Relaxed structures from a DFT study of an interstitial O2 molecule in amorphous In-Ga-Zn oxide (In:Ga:Zn = 1:3:2)

They can include metastable forms and reference structures, such as a clean host or a free molecule. Learned potentials proposed many of the starting structures, and made any amorphous part.

A periodic cell (Ga36In12O98Zn24, net moment 2 μB), relaxed in r2SCAN:
170
Lattice="12.8171 0 0 0 12.8171 0 0 0 12.8171" pbc="T T T"
O 12.78 0.445 0.013
Ga 3.3 10.26 0.124
O 12.536 10.777 0.42
O 2.932 12.052 0.394
O 4.939 9.456 0.509
Ga 0.035 5.134 0.641
O 11.718 6.58 0.645
Ga 2.91 5.088 0.735
O 6.368 7.071 0.769
Ga 9.758 0.597 0.93
Zn 4.495 7.589 0.873
O 12.591 3.281 0.96
O 6.003 12.224 1.011
In 0.322 8.886 1.126
Ga 9.394 9.064 1.193
Ga 4.347 2.715 1.259
O 2.377 9.521 1.564
Zn 6.249 10.326 1.565
O 8.322 1.343 1.704
Zn 7.773 3.344 1.67
O 1.445 5.446 1.746
O 9.024 7.298 1.689
Ga 12.558 12.162 1.702
O 4.305 4.513 1.777
O 11.067 9.112 2.003
O 8.129 10.116 2.002
Zn 2.7 0.12 2.095
Ga 6.666 0.702 2.096
O 6.044 2.481 2.312
Ga 7.317 7.018 2.336
O 10.824 12.667 2.258
O 0.769 0.677 2.581
O 3.471 1.775 2.585
Ga 0.102 2.403 2.585
In 10.97 6.949 2.584
O 3.863 7.01 2.561
O 0.47 7.771 2.873
O 8.843 4.301 2.981
O 11.698 5.054 2.961
O 6.517 5.51 3.099
O 5.004 10.434 3.112
Ga 3.176 10.171 3.178
O 0.109 11.027 3.233
O 11.192 2.256 3.327
Ga 2.249 7.444 3.329
Ga 4.6 5.489 3.44
Ga 10.489 3.914 3.658
Zn 0.679 5.182 3.661
O 2.727 11.862 3.731
O 6.094 0.377 3.821
O 7.274 8.181 3.792
O 0.974 3.285 3.905
Ga 8.222 9.782 3.854
Ga 10.843 0.537 4.014
In 11.528 9.687 4.049
Ga 5.685 2.185 4.288
Ga 7.618 4.694 4.346
O 2.324 5.912 4.397
O 10.61 7.755 4.404
O 2.661 8.913 4.369
In 2.765 2.51 4.472
O 4.492 3.712 4.517
Ga 5.567 11.529 4.462
Ga 0.975 12.178 4.519
O 9.727 10.62 4.554
O 7.211 10.881 4.905
O 7.235 2.979 4.968
O 9.369 0.704 5.064
O 4.847 6.295 5.149
O 12.148 0.061 5.2
Zn 6.412 7.396 5.349
O 1.838 0.947 5.436
O 10.127 4.137 5.453
O 0.073 5.8 5.735
O 7.594 5.773 5.795
O 4.712 1.422 5.894
Zn 11.724 7.388 5.897
O 12.467 9.205 5.894
Zn 1.655 9.276 5.954
O 4.733 11.267 6.057
In 8.651 11.854 6.113
In 8.944 2.415 6.15
Ga 1.87 6.024 6.18
O 8.775 8.141 6.223
O 1.429 11.207 6.187
In 3.174 12.514 6.43
In 4.744 4.835 6.548
O 9.558 8.973 6.63
Zn 12.79 1.118 6.772
O 2.63 4.433 6.845
In 11.729 4.526 6.872
O 2.203 7.641 6.986
O 6.335 8.355 7.016
Zn 8.975 5.604 7.058
O 7.686 1.003 7.219
Ga 5.901 1.72 7.268
O 11.412 2.473 7.306
Zn 5.69 10.13 7.272
Zn 12.361 10.617 7.299
O 10.734 6.5 7.45
O 5.891 3.544 7.611
O 7.48 10.926 7.688
O 10.271 11.287 7.677
O 9.041 3.612 7.87
O 1.441 1.762 8.036
Ga 1.777 3.55 8.296
O 4.626 6.298 8.252
O 12.603 12.482 8.32
Ga 3.358 7.765 8.417
O 0.254 4.578 8.477
O 3.1 12.303 8.514
O 4.053 9.498 8.578
Ga 8.915 10.308 8.615
In 6.494 7.21 8.654
O 12.328 9.113 8.709
O 7.996 5.812 8.817
Ga 11.04 7.83 8.837
Ga 10.386 2.725 8.856
Zn 7.223 3.99 8.925
O 5.68 1.064 8.954
Ga 1.423 0.178 9.128
Ga 10.902 12.269 9.206
O 9.328 8.649 9.262
In 7.758 0.671 9.416
O 9.987 1.045 9.411
Zn 4.076 0.731 9.807
O 2.849 3.763 9.79
O 2.626 6.857 9.842
Ga 3.379 10.761 9.85
Zn 3.997 5.354 10.017
Zn 9.527 5.629 10.013
O 8.884 11.605 9.952
O 7.719 2.659 10.249
O 11.285 6.616 10.202
O 10.476 3.919 10.292
Zn 12.437 4.797 10.305
O 1.576 11.318 10.315
Zn 0.278 9.818 10.357
O 11.585 11.188 10.545
O 6.397 7.69 10.637
O 2.319 1.076 10.671
O 5.693 4.758 10.754
O 4.593 11.918 10.854
O 0.208 2.86 10.987
Zn 8.356 8.464 11.024
Ga 2.061 2.877 11.213
O 3.464 9.501 11.255
O 7.164 0.21 11.448
Ga 1.789 7.058 11.449
Zn 5.475 9.191 11.434
Zn 6.228 3.012 11.516
Zn 9.109 3.071 11.598
O 8.871 6.625 11.561
Ga 8.127 11.499 11.65
O 0.796 5.456 11.75
O 0.702 8.503 11.848
O 7.313 9.915 11.82
In 6.937 5.923 11.984
Zn 10.759 7.216 11.982
Zn 1.512 12.502 11.957
Ga 5.448 0.028 12.185
Ga 11.014 10.803 12.196
O 10.082 9.142 12.264
Ga 12.148 2.098 12.385
O 5.088 1.834 12.534
O 3.275 6.566 12.509
O 10.32 1.921 12.577
O 7.68 3.972 12.677
O 2.843 3.36 12.799
O 9.581 11.841 12.763

A periodic cell (Ga36In12O98Zn24, net moment 2 μB), relaxed in HSE06:
170
Lattice="12.8171 0 0 0 12.8171 0 0 0 12.8171" pbc="T T T"
O 12.778 0.444 0.012
Ga 3.32 10.267 0.12
O 12.514 10.791 0.431
O 2.918 12.043 0.381
O 4.948 9.448 0.505
Ga 0.032 5.114 0.634
O 11.643 6.477 0.64
Ga 2.906 5.083 0.742
O 6.373 7.058 0.777
Ga 9.745 0.597 0.927
Zn 4.501 7.583 0.89
O 12.573 3.27 0.969
O 5.999 12.238 0.999
In 0.352 8.937 1.138
Ga 4.351 2.715 1.248
Ga 9.406 9.052 1.206
O 2.398 9.534 1.56
Zn 6.246 10.343 1.557
O 8.307 1.336 1.694
Zn 7.774 3.342 1.671
O 1.435 5.403 1.746
O 9.031 7.3 1.718
Ga 12.538 12.174 1.707
O 4.297 4.502 1.783
O 11.085 9.097 1.997
O 8.131 10.102 1.992
Zn 2.679 0.106 2.078
Ga 6.649 0.714 2.089
O 6.039 2.486 2.317
Ga 7.321 7.021 2.343
O 10.812 12.688 2.264
O 3.462 1.759 2.541
O 0.756 0.679 2.575
Ga 0.09 2.401 2.587
In 10.996 6.943 2.573
O 3.864 6.987 2.572
O 0.499 7.756 2.815
O 8.847 4.281 2.993
O 11.699 5.061 3.013
O 6.527 5.505 3.096
O 5.006 10.447 3.109
Ga 3.186 10.167 3.177
O 0.081 11.035 3.241
O 11.193 2.263 3.344
Ga 2.256 7.436 3.33
Ga 4.617 5.468 3.436
Ga 10.49 3.918 3.679
Zn 0.695 5.16 3.664
O 2.709 11.848 3.708
O 6.072 0.385 3.805
O 7.255 8.19 3.79
Ga 8.202 9.788 3.84
O 0.987 3.266 3.895
Ga 10.851 0.551 4.023
In 11.514 9.686 4.047
Ga 5.693 2.18 4.308
Ga 7.625 4.689 4.344
In 2.766 2.467 4.411
O 2.306 5.93 4.418
O 10.651 7.755 4.384
O 2.659 8.911 4.357
O 4.47 3.675 4.519
Ga 5.566 11.541 4.457
Ga 0.979 12.171 4.524
O 9.716 10.598 4.551
O 7.219 10.919 4.874
O 7.239 2.981 4.976
O 9.391 0.699 5.096
O 4.867 6.239 5.149
O 12.166 0.085 5.197
O 1.881 0.93 5.419
Zn 6.413 7.375 5.355
O 10.133 4.11 5.474
O 0.071 5.787 5.764
O 7.645 5.793 5.761
O 4.749 1.395 5.91
Zn 11.739 7.382 5.889
O 12.471 9.211 5.882
Zn 1.659 9.277 5.947
O 4.728 11.254 6.042
In 8.666 11.839 6.099
In 8.934 2.411 6.157
Ga 1.858 6.033 6.197
O 8.797 8.185 6.19
O 1.439 11.209 6.185
In 3.185 12.504 6.429
In 4.705 4.814 6.559
O 9.6 8.948 6.625
Zn 12.774 1.121 6.788
O 2.62 4.459 6.877
In 11.725 4.53 6.887
O 2.201 7.647 6.997
O 6.32 8.329 7.026
Zn 8.977 5.586 7.061
O 7.694 1.013 7.242
Ga 5.913 1.721 7.282
O 11.422 2.493 7.333
Zn 5.697 10.112 7.253
Zn 12.36 10.606 7.304
O 10.734 6.505 7.453
O 5.89 3.551 7.597
O 7.508 10.895 7.639
O 10.281 11.289 7.681
O 9.041 3.603 7.87
O 1.438 1.767 8.025
Ga 1.763 3.551 8.302
O 4.609 6.296 8.257
O 12.605 12.487 8.332
Ga 3.35 7.77 8.43
O 0.244 4.575 8.485
O 3.102 12.313 8.505
O 4.042 9.503 8.584
Ga 8.922 10.325 8.615
In 6.473 7.19 8.656
O 12.332 9.107 8.712
O 7.985 5.813 8.807
Ga 11.04 7.834 8.841
Ga 10.382 2.728 8.865
Zn 7.23 3.985 8.909
O 5.694 1.095 8.974
Ga 1.429 0.185 9.118
Ga 10.907 12.274 9.207
O 9.339 8.669 9.257
In 7.769 0.703 9.427
O 9.996 1.047 9.416
Zn 4.075 0.731 9.794
O 2.835 3.764 9.79
Ga 3.38 10.769 9.85
O 2.63 6.878 9.867
O 8.864 11.627 9.933
Zn 3.985 5.354 10.019
Zn 9.52 5.641 10.008
O 11.271 6.626 10.205
O 7.73 2.676 10.253
O 10.468 3.928 10.29
Zn 12.431 4.806 10.31
O 1.578 11.321 10.3
Zn 0.276 9.822 10.361
O 11.565 11.179 10.547
O 6.397 7.692 10.623
O 2.306 1.084 10.657
O 5.684 4.78 10.777
O 4.589 11.938 10.854
O 0.204 2.869 11.011
Zn 8.351 8.466 11.008
Ga 2.054 2.88 11.213
O 3.476 9.521 11.255
O 7.171 0.216 11.442
Zn 5.48 9.196 11.425
Zn 6.239 3.036 11.518
Ga 1.785 7.061 11.469
Zn 9.117 3.091 11.612
O 8.851 6.629 11.553
Ga 8.129 11.508 11.635
O 0.789 5.468 11.755
O 7.313 9.93 11.785
O 0.701 8.507 11.873
Zn 1.51 12.509 11.944
In 6.934 5.933 11.988
Zn 10.742 7.207 11.992
Ga 5.461 0.044 12.173
Ga 11.002 10.797 12.2
O 10.076 9.14 12.277
Ga 12.142 2.091 12.393
O 5.1 1.845 12.53
O 3.258 6.572 12.537
O 10.316 1.914 12.579
O 7.685 3.989 12.681
O 2.853 3.368 12.785
O 9.576 11.845 12.755

A periodic cell (Ga36In12O98Zn24, charge -1, net moment 1 μB), relaxed in r2SCAN:
170
Lattice="12.8171 0 0 0 12.8171 0 0 0 12.8171" pbc="T T T"
Ga 3.273 10.238 0.118
O 12.507 10.75 0.409
O 2.877 12.019 0.365
O 4.91 9.432 0.518
O 11.662 6.544 0.627
Ga 2.867 5.06 0.727
Ga 12.794 5.099 0.655
O 6.308 7.031 0.756
Ga 9.72 0.572 0.907
O 12.546 3.238 0.927
Zn 4.44 7.57 0.882
O 5.98 12.207 0.98
In 0.305 8.872 1.135
Ga 4.333 2.684 1.195
Ga 9.353 9.036 1.203
Zn 7.701 3.322 1.623
O 2.367 9.489 1.565
Zn 6.243 10.296 1.56
O 8.293 1.314 1.701
O 4.285 4.474 1.732
O 1.402 5.395 1.745
O 8.986 7.258 1.682
Ga 12.531 12.137 1.678
O 11.045 9.067 1.977
O 8.092 10.049 2.037
Zn 2.676 0.076 2.06
Ga 6.64 0.668 2.09
O 10.797 12.632 2.223
O 6.003 2.438 2.3
Ga 7.271 6.954 2.307
O 3.427 1.747 2.501
Ga 0.074 2.353 2.541
O 0.753 0.638 2.554
O 3.807 6.933 2.56
In 10.936 6.919 2.575
O 8.825 4.274 2.887
O 11.668 5.013 2.9
O 0.443 7.746 2.872
O 6.515 5.419 3.065
O 4.995 10.427 3.102
Ga 3.171 10.146 3.175
O 0.108 10.993 3.198
O 11.166 2.185 3.278
Ga 4.622 5.424 3.4
Ga 2.218 7.407 3.358
Ga 10.46 3.843 3.561
Zn 0.615 5.14 3.671
O 7.136 8.128 3.725
O 2.712 11.839 3.705
O 6.1 0.346 3.825
O 0.948 3.247 3.848
Ga 8.212 9.633 3.915
Ga 10.793 0.471 3.992
In 11.502 9.681 4.01
Ga 5.699 2.166 4.309
Ga 7.679 4.664 4.332
O 9.72 10.676 4.343
In 2.741 2.466 4.386
O 10.562 7.753 4.386
O 2.651 8.892 4.369
O 4.453 3.674 4.491
O 2.196 5.913 4.453
Ga 5.595 11.493 4.458
Ga 0.965 12.151 4.495
O 7.196 10.77 4.947
O 7.252 2.963 4.952
O 9.353 0.643 5.095
O 4.791 6.254 5.106
O 12.13 0.018 5.164
O 10.046 4.077 5.325
Zn 6.329 7.39 5.326
O 1.837 0.927 5.398
O 7.578 5.824 5.702
O 12.721 5.752 5.757
O 4.723 1.419 5.907
Zn 11.694 7.441 5.894
O 12.434 9.241 5.865
Zn 1.624 9.28 5.943
O 8.697 8.427 6.012
O 4.717 11.245 6.033
In 8.766 11.68 6.05
In 8.98 2.396 6.165
Ga 1.687 5.998 6.218
O 1.427 11.208 6.171
In 3.175 12.511 6.415
In 4.61 4.832 6.533
Zn 12.751 1.089 6.743
O 9.401 9.336 6.668
O 2.513 4.441 6.863
In 11.427 4.553 6.891
Zn 8.851 6.476 6.879
O 2.066 7.627 6.989
O 6.283 8.322 7.025
Zn 5.779 10.145 7.19
O 7.662 1.15 7.279
Ga 5.873 1.785 7.301
O 11.377 2.41 7.253
Zn 12.315 10.635 7.294
O 10.683 6.657 7.443
O 5.869 3.62 7.577
O 7.456 11.05 7.719
O 10.299 11.342 7.693
O 9.232 3.671 7.854
O 1.399 1.746 8.003
O 4.487 6.293 8.231
Ga 1.62 3.544 8.274
O 12.584 12.476 8.336
O 0.066 4.537 8.445
Ga 3.227 7.768 8.414
Ga 8.908 10.284 8.541
O 3.082 12.304 8.5
O 3.958 9.472 8.558
Zn 7.428 4.018 8.652
O 7.983 5.926 8.663
In 6.334 7.176 8.683
O 12.339 9.143 8.707
Ga 10.459 2.695 8.884
Ga 11.01 7.915 8.861
O 5.636 1.127 8.986
Ga 1.402 0.173 9.107
Ga 10.88 12.262 9.25
O 9.313 8.68 9.323
In 7.753 0.683 9.382
O 10.006 1.055 9.496
Zn 4.039 0.723 9.809
O 2.71 3.78 9.756
O 2.507 6.848 9.838
Ga 3.356 10.745 9.832
Zn 9.483 5.638 9.897
O 8.902 11.591 9.918
Zn 3.875 5.345 10.009
O 7.691 2.733 10.132
O 11.234 6.637 10.18
O 10.448 3.935 10.31
Zn 12.366 4.816 10.305
O 1.566 11.309 10.304
Zn 0.272 9.82 10.369
O 6.342 7.685 10.649
O 11.578 11.171 10.572
O 2.279 1.068 10.656
O 5.532 4.797 10.807
O 4.587 11.903 10.836
O 0.14 2.823 10.948
Zn 8.3 8.444 11.017
Ga 1.989 2.867 11.191
O 3.443 9.492 11.249
O 7.18 0.218 11.411
Zn 6.163 3.027 11.357
Zn 5.441 9.201 11.437
Zn 9.052 3.077 11.549
O 8.802 6.573 11.499
Ga 1.714 7.032 11.465
Ga 8.123 11.485 11.594
O 0.731 5.425 11.753
O 7.273 9.924 11.8
O 0.666 8.498 11.86
Zn 1.464 12.489 11.934
In 6.871 5.889 11.969
Zn 10.668 7.154 11.977
Ga 5.466 0.027 12.144
Ga 10.973 10.75 12.202
Ga 12.078 2.07 12.347
O 10.026 9.102 12.269
O 5.077 1.831 12.463
O 3.2 6.562 12.521
O 10.253 1.906 12.553
O 7.608 3.934 12.626
O 12.733 0.428 12.809
O 2.801 3.343 12.761
O 9.546 11.807 12.753

A periodic cell (Ga36In12O98Zn24, charge -1, net moment 1 μB), relaxed in HSE06:
170
Lattice="12.8171 0 0 0 12.8171 0 0 0 12.8171" pbc="T T T"
Ga 3.291 10.245 0.131
O 12.483 10.76 0.425
O 2.874 12.013 0.365
O 4.918 9.418 0.521
O 11.578 6.446 0.619
Ga 2.856 5.048 0.736
Ga 12.777 5.076 0.656
O 6.306 7.008 0.763
Ga 9.717 0.581 0.903
O 12.538 3.221 0.936
Zn 4.439 7.557 0.897
O 5.989 12.225 0.963
In 0.332 8.919 1.15
Ga 4.333 2.679 1.19
Ga 9.36 9.025 1.216
Zn 6.247 10.316 1.534
Zn 7.698 3.34 1.622
O 2.384 9.502 1.573
O 8.289 1.329 1.678
O 4.269 4.458 1.742
O 1.385 5.361 1.742
O 8.983 7.262 1.706
Ga 12.514 12.146 1.686
O 11.059 9.05 1.968
O 8.088 10.034 2.036
Zn 2.662 0.058 2.059
Ga 6.639 0.695 2.063
O 10.79 12.661 2.231
O 6.003 2.449 2.303
Ga 7.27 6.944 2.31
O 0.749 0.633 2.549
O 3.441 1.719 2.478
Ga 0.082 2.348 2.542
O 3.807 6.907 2.573
In 10.952 6.909 2.557
O 0.469 7.739 2.824
O 8.831 4.273 2.892
O 11.673 5.014 2.927
O 6.52 5.411 3.074
O 5.003 10.447 3.086
Ga 3.188 10.132 3.184
O 0.078 11.002 3.211
O 11.183 2.202 3.293
Ga 4.629 5.395 3.402
Ga 2.222 7.395 3.362
Ga 10.461 3.85 3.567
Zn 0.63 5.104 3.665
O 7.121 8.12 3.725
O 2.698 11.813 3.692
O 6.137 0.357 3.802
O 0.984 3.218 3.838
Ga 8.184 9.621 3.904
Ga 10.819 0.503 3.999
In 11.501 9.66 4.004
Ga 5.725 2.164 4.328
Ga 7.692 4.656 4.336
O 9.707 10.637 4.324
In 2.762 2.414 4.353
O 10.597 7.741 4.357
O 2.66 8.879 4.367
Ga 5.604 11.528 4.419
O 4.444 3.639 4.497
O 2.17 5.92 4.467
Ga 0.974 12.136 4.509
O 7.276 2.96 4.96
O 7.185 10.756 4.97
O 9.389 0.636 5.122
O 4.791 6.203 5.109
O 12.156 0.046 5.164
O 10.044 4.054 5.329
Zn 6.323 7.343 5.321
O 1.9 0.89 5.393
O 7.613 5.83 5.683
O 12.693 5.721 5.77
O 4.782 1.394 5.908
Zn 11.691 7.427 5.886
O 12.436 9.233 5.851
Zn 1.63 9.254 5.945
O 8.729 8.44 6.024
O 4.741 11.245 5.992
In 8.856 11.649 6.016
In 9 2.398 6.183
Ga 1.648 5.978 6.222
O 1.432 11.189 6.172
In 3.189 12.462 6.424
In 4.563 4.824 6.552
O 9.453 9.313 6.652
Zn 12.723 1.091 6.771
O 2.491 4.447 6.883
In 11.395 4.553 6.902
Zn 8.83 6.49 6.912
Zn 6.026 10.17 6.931
O 2.009 7.595 6.999
O 6.275 8.308 7.009
O 7.683 1.227 7.327
Ga 5.885 1.805 7.315
O 11.339 2.41 7.256
Zn 12.343 10.613 7.305
O 10.678 6.666 7.449
O 5.852 3.642 7.573
O 7.572 11.084 7.653
O 10.353 11.34 7.7
O 9.254 3.722 7.858
O 1.377 1.756 7.994
O 4.445 6.303 8.239
Ga 1.595 3.545 8.281
Ga 3.137 7.748 8.442
O 12.598 12.486 8.356
O 0.03 4.513 8.451
O 3.073 12.312 8.494
Zn 7.427 4.036 8.632
O 3.784 9.446 8.576
Ga 8.967 10.323 8.556
O 7.937 5.958 8.669
In 6.273 7.195 8.678
O 12.355 9.135 8.719
Ga 10.451 2.718 8.898
Ga 11.016 7.921 8.86
O 5.65 1.153 8.999
Ga 1.411 0.193 9.106
O 9.332 8.712 9.317
Ga 10.906 12.285 9.256
In 7.77 0.736 9.4
O 10.024 1.07 9.501
Zn 4.05 0.694 9.789
O 2.69 3.774 9.754
Ga 3.317 10.725 9.839
Zn 9.467 5.658 9.886
O 2.463 6.815 9.869
O 8.893 11.631 9.909
Zn 3.854 5.336 10.013
O 7.704 2.77 10.135
O 11.216 6.651 10.18
O 10.439 3.954 10.318
Zn 12.354 4.828 10.31
O 1.554 11.321 10.31
Zn 0.267 9.826 10.385
O 2.279 1.073 10.646
O 6.328 7.708 10.63
O 11.552 11.161 10.577
O 5.515 4.819 10.829
O 4.577 11.899 10.84
O 0.14 2.82 10.964
Zn 8.287 8.459 10.993
Ga 1.985 2.864 11.19
O 3.438 9.502 11.274
O 7.178 0.23 11.401
Zn 6.171 3.055 11.362
Zn 5.436 9.221 11.431
O 8.774 6.59 11.484
Ga 1.692 7.022 11.497
Zn 9.061 3.11 11.569
Ga 8.124 11.504 11.583
O 0.709 5.424 11.767
O 7.27 9.948 11.773
O 0.653 8.494 11.891
Zn 1.474 12.502 11.933
In 6.861 5.908 11.958
Zn 10.643 7.154 11.979
Ga 5.467 0.039 12.129
Ga 10.958 10.749 12.21
O 10.012 9.107 12.282
Ga 12.079 2.061 12.354
O 5.09 1.84 12.463
O 10.256 1.906 12.55
O 7.609 3.964 12.628
O 3.176 6.56 12.551
O 12.733 0.425 12.812
O 2.805 3.342 12.754
O 9.539 11.817 12.752

A periodic cell (Ga36In12O98Zn24, charge -2), relaxed in r2SCAN:
170
Lattice="12.8171 0 0 0 12.8171 0 0 0 12.8171" pbc="T T T"
Ga 3.266 10.229 0.121
O 2.86 12.009 0.346
O 12.527 10.758 0.418
O 4.908 9.434 0.547
Ga 12.815 5.115 0.64
Ga 2.889 5.062 0.723
O 11.686 6.56 0.669
O 6.344 7.045 0.785
Ga 9.723 0.565 0.888
O 12.521 3.265 0.917
Zn 4.466 7.565 0.919
O 5.96 12.211 0.998
Ga 4.348 2.691 1.182
In 0.322 8.884 1.174
Ga 9.386 9.063 1.248
Zn 6.28 10.306 1.545
Zn 7.735 3.321 1.639
O 2.382 9.486 1.581
O 8.296 1.303 1.692
O 4.327 4.484 1.713
O 1.422 5.365 1.747
O 9.014 7.28 1.69
Ga 12.527 12.152 1.68
Zn 2.673 0.096 2.025
O 11.075 9.104 2.032
Ga 6.641 0.674 2.091
O 8.138 10.104 2.077
O 10.781 12.617 2.229
O 6.018 2.451 2.297
Ga 7.311 6.993 2.343
O 0.758 0.672 2.504
O 3.435 1.762 2.479
Ga 0.071 2.377 2.522
O 3.814 6.913 2.591
In 10.958 6.941 2.618
O 8.846 4.269 2.912
O 0.479 7.732 2.892
O 11.672 5.037 2.966
O 6.557 5.455 3.092
O 5.031 10.422 3.103
Ga 3.204 10.161 3.167
O 0.113 11.027 3.203
O 11.167 2.19 3.254
Ga 4.667 5.419 3.401
Ga 2.249 7.427 3.422
Ga 10.479 3.843 3.601
Zn 0.643 5.174 3.645
O 2.735 11.857 3.648
O 6.096 0.367 3.828
O 0.936 3.274 3.832
O 7.231 8.163 3.789
Ga 8.249 9.706 3.943
Ga 10.809 0.486 3.993
In 11.508 9.722 4.054
Ga 5.69 2.19 4.289
In 2.729 2.484 4.351
Ga 7.727 4.701 4.365
O 10.494 7.799 4.391
O 2.733 8.913 4.387
O 4.441 3.686 4.468
O 2.157 5.941 4.52
Ga 5.574 11.511 4.461
Ga 1.004 12.156 4.51
O 9.724 10.635 4.582
O 7.195 10.83 4.933
O 7.222 3.006 4.963
O 9.343 0.665 5.053
O 4.838 6.233 5.117
O 12.149 0.039 5.152
Zn 6.369 7.387 5.35
O 1.861 0.949 5.354
O 10.049 4.032 5.361
O 7.682 5.902 5.695
O 12.594 9.247 5.78
O 4.707 1.43 5.882
O 12.644 5.855 5.868
Zn 11.614 7.497 5.91
Zn 1.723 9.338 5.977
O 4.717 11.274 6.044
In 8.926 2.378 6.146
O 1.54 11.255 6.13
In 8.61 11.826 6.134
Ga 1.624 6.014 6.284
In 3.189 12.571 6.432
In 4.577 4.821 6.543
Zn 12.668 1.014 6.801
O 2.488 4.43 6.856
In 11.431 4.519 6.945
O 9.023 8.624 6.943
Zn 8.812 6.575 7.004
O 2.104 7.642 7.001
O 6.282 8.311 7.034
O 10.498 8.657 7.116
O 7.622 0.976 7.192
Zn 5.677 10.109 7.234
Ga 5.862 1.738 7.278
O 11.353 2.402 7.306
Zn 12.05 10.366 7.317
O 5.821 3.568 7.573
O 10.189 11.252 7.633
O 7.385 10.959 7.732
O 9.048 3.469 7.889
O 10.495 6.179 7.853
O 1.385 1.676 7.987
O 4.471 6.269 8.247
Ga 1.638 3.477 8.268
O 12.504 12.42 8.342
Ga 3.225 7.756 8.441
Ga 8.84 10.056 8.421
O 0.139 4.514 8.452
O 3.068 12.282 8.514
O 3.982 9.462 8.57
Zn 7.336 3.983 8.722
O 7.853 5.861 8.733
In 6.3 7.185 8.709
O 12.481 9.029 8.756
O 5.619 1.06 8.949
Ga 10.369 2.632 8.892
Ga 11.028 7.875 8.871
Ga 1.346 0.095 9.097
Ga 10.776 12.145 9.233
In 7.723 0.617 9.371
O 9.942 0.971 9.476
O 9.412 8.709 9.537
O 2.753 3.718 9.739
Zn 4.01 0.726 9.809
Zn 9.567 5.67 9.758
Ga 3.363 10.75 9.839
O 2.526 6.838 9.869
O 8.863 11.492 9.852
Zn 3.872 5.316 10.019
O 7.636 2.662 10.172
O 10.426 3.906 10.274
Zn 12.377 4.848 10.282
O 11.356 6.661 10.277
O 1.564 11.295 10.318
Zn 0.3 9.78 10.388
O 11.57 11.109 10.554
O 2.249 1.054 10.652
O 6.343 7.697 10.678
O 4.588 11.908 10.834
O 5.513 4.793 10.868
O 0.143 2.855 10.957
Zn 8.313 8.424 11.094
Ga 1.99 2.856 11.188
O 3.465 9.494 11.251
O 7.19 0.155 11.408
Zn 6.156 3.028 11.404
Zn 9.039 3.101 11.53
O 8.833 6.522 11.465
Ga 1.732 7.039 11.493
Zn 5.457 9.201 11.475
Ga 8.16 11.431 11.554
O 0.777 5.42 11.763
O 0.73 8.519 11.918
O 7.288 9.904 11.919
Zn 1.435 12.489 11.934
In 6.901 5.894 11.975
Zn 10.658 7.129 12.008
Ga 5.484 0.005 12.143
Ga 10.997 10.728 12.201
Ga 12.061 2.09 12.334
O 10.055 9.092 12.335
O 5.082 1.806 12.47
O 10.238 1.919 12.548
O 3.224 6.579 12.549
O 7.613 3.935 12.646
O 9.572 11.809 12.72
O 12.693 0.435 12.787
O 2.823 3.345 12.75
